Relaxed structures: In0.1875Ga0.8125Sb/In0.1875Al0.8125Sb on In0.25Al0.75Sb(001)

Each layer is strained to the substrate's lattice, and an alloy is one quasirandom cell.

A superlattice of the two layers (Al20Ga20In8Sb48), relaxed in r2SCAN:
96
Lattice="8.8459 0 0 0 8.8459 0 0 0 36.9989" pbc="T T T"
In 0 0 0.748
Ga 4.423 0 0.707
Ga 4.423 4.423 0.739
Ga 0 4.423 0.752
Sb 2.324 0 2.316
Sb 6.522 0 2.316
Sb 2.232 4.423 2.255
Sb 6.614 4.423 2.255
Ga 2.267 2.226 3.785
Ga 6.579 2.226 3.785
Ga 2.267 6.62 3.785
Ga 6.579 6.62 3.785
Sb 0 2.209 5.182
Sb 0 6.637 5.182
Sb 4.423 2.223 5.377
Sb 4.423 6.623 5.377
In 0 0 6.886
Ga 4.423 0 6.897
In 0 4.423 6.883
Ga 4.423 4.423 6.889
Sb 2.298 0 8.5
Sb 6.547 0 8.5
Sb 2.314 4.423 8.479
Sb 6.532 4.423 8.479
Ga 2.263 2.225 9.987
Ga 6.583 2.225 9.987
Ga 2.263 6.621 9.987
Ga 6.582 6.621 9.987
Sb 0 2.293 11.41
Sb 0 6.553 11.41
Sb 4.423 2.204 11.557
Sb 4.423 6.642 11.557
In 0 0 13.023
Ga 0 4.423 13.002
Ga 4.423 4.423 13.034
Ga 4.423 0 13.076
Sb 2.215 4.423 14.523
Sb 6.631 4.423 14.523
Sb 2.285 0 14.641
Sb 6.561 0 14.641
Ga 2.234 2.247 16.079
Ga 6.612 2.247 16.079
Ga 2.234 6.599 16.079
Ga 6.612 6.599 16.079
Sb 0 2.298 17.547
Sb 0 6.548 17.547
Sb 4.423 2.236 17.619
Sb 4.423 6.61 17.619
Al 4.423 0 19.114
In 0 0 19.155
Al 0 4.423 19.157
Al 4.423 4.423 19.157
Sb 2.317 0 20.744
Sb 6.529 0 20.744
Sb 2.224 4.423 20.685
Sb 6.622 4.423 20.685
Al 2.258 2.224 22.232
Al 6.588 2.224 22.232
Al 2.258 6.622 22.232
Al 6.588 6.622 22.232
Sb 0 2.209 23.655
Sb 0 6.637 23.655
Sb 4.423 2.221 23.831
Sb 4.423 6.625 23.831
In 0 0 25.367
Al 4.423 0 25.365
In 0 4.423 25.365
Al 4.423 4.423 25.361
Sb 2.297 0 26.987
Sb 6.549 0 26.987
Sb 2.308 4.423 26.973
Sb 6.538 4.423 26.973
Al 2.254 2.22 28.493
Al 6.592 2.22 28.493
Al 2.254 6.626 28.493
Al 6.592 6.626 28.493
Sb 0 2.29 29.943
Sb 0 6.556 29.943
Sb 4.423 2.202 30.074
Sb 4.423 6.644 30.074
In 0 0 31.574
Al 4.423 0 31.615
Al 0 4.423 31.554
Al 4.423 4.423 31.572
Sb 2.218 4.423 33.087
Sb 6.628 4.423 33.087
Sb 2.284 0 33.21
Sb 6.562 0 33.21
Al 2.232 2.249 34.666
Al 6.614 2.249 34.666
Al 2.232 6.597 34.666
Al 6.614 6.597 34.666
Sb 0 2.307 36.145
Sb 0 6.539 36.145
Sb 4.423 2.232 36.215
Sb 4.423 6.614 36.215
